Relaxed surfaces of Mo5Si3 (I4/mcm)

Miller indices refer to the conventional cell with roughly a = 9.6 Å, c = 4.9 Å. A slab's termination, or an adsorbate's site, needn't be the most stable one. Unless it was free, the lattice is the bulk crystal's, which may come from another functional.

A (312) slab (60 Mo and 36 Si atoms), relaxed in r2SCAN:
96
Lattice="7.2428 0 0 -3.3085 16.4552 0 0 0 26.2053" pbc="T T F"
Si -0.335 11.997 7.29
Mo -1.135 9.591 7.595
Mo 1.951 10.91 7.855
Si 0.425 0.16 8.121
Si 4.819 2.789 8.091
Mo 2.592 1.543 8.171
Mo 3.788 8.581 8.173
Mo 5.164 0.037 8.307
Mo 4.429 11.469 8.433
Si 1.07 8.632 8.485
Mo 1.065 13.895 8.504
Si 3.932 6.103 8.724
Mo -0.996 7.213 8.983
Si 0.425 4.988 9.096
Si -1.281 13.351 9.075
Mo -0.153 2.501 9.227
Mo 3.667 14.384 9.251
Mo -0.781 15.819 9.417
Mo 2.797 3.905 9.498
Mo 0.082 11.065 9.786
Si 5.292 9.579 9.999
Si 2.366 12.33 9.961
Mo 4.477 1.468 10.223
Mo 5.306 4.446 10.164
Mo 1.869 6.878 10.164
Mo 2.757 9.715 10.166
Si 1.874 1.767 10.636
Si 1.542 15.439 10.627
Mo 7.11 0.241 10.76
Mo 4.483 7.358 11.004
Mo 4.636 12.021 11.121
Si -0.385 6.244 11.173
Mo 0.108 8.838 11.247
Si -2.058 14.518 11.226
Mo 0.252 13.411 11.349
Mo 0.924 4.118 11.645
Si 6.194 2.6 11.833
Si 3.186 5.343 11.773
Mo 3.638 2.813 12.149
Mo 1.967 11.033 12.142
Mo 2.837 13.96 12.188
Mo -0.566 16.388 12.195
Si 2.377 8.503 12.44
Si -0.594 11.27 12.47
Mo 4.629 9.738 12.604
Mo 5.292 0.458 12.965
Mo 5.464 5.04 12.967
Si -1.23 7.576 13.073
Si -2.906 15.817 13.132
Mo 0.951 1.897 13.238
Mo 1.124 6.479 13.24
Mo -1.522 13.655 13.602
Si 3.702 12.123 13.735
Si 0.73 14.89 13.766
Mo 3.673 7.005 14.01
Mo 0.27 9.433 14.017
Mo 2.778 4.125 14.056
Mo 1.14 12.359 14.064
Si 3.23 1.594 14.432
Si 0.222 4.338 14.372
Mo 5.492 2.82 14.56
Mo 2.855 9.982 14.857
Si 6.801 0.694 15.032
Si 5.165 8.875 14.979
Mo 2.999 14.555 14.959
Mo -1.529 11.372 15.084
Mo -1.376 16.035 15.201
Mo -0.695 6.696 15.445
Si 4.541 5.171 15.569
Si 1.565 7.954 15.578
Mo 4.547 0.06 16.041
Mo 1.11 2.492 16.042
Mo 1.939 5.47 15.983
Mo 0.35 13.678 16.04
Si 0.741 11.063 16.244
Si -2.185 13.814 16.207
Mo 3.025 12.328 16.419
Mo 3.619 3.032 16.707
Mo 3.888 7.573 16.789
Mo -0.674 4.437 16.978
Mo -0.56 9.009 16.955
Si 5.991 1.95 17.11
Si 4.389 10.042 17.13
Mo -3.14 16.18 17.222
Si 2.484 0.835 17.481
Mo 2.042 9.498 17.702
Si 2.037 14.761 17.72
Mo -1.322 11.923 17.772
Mo 1.252 6.9 17.898
Mo 3.824 5.395 18.034
Mo -0.681 14.812 18.033
Si 1.596 4.148 18.114
Si -1.252 6.778 18.084
Mo 1.157 12.482 18.351
Mo 4.242 13.802 18.61
Si 3.442 11.396 18.916
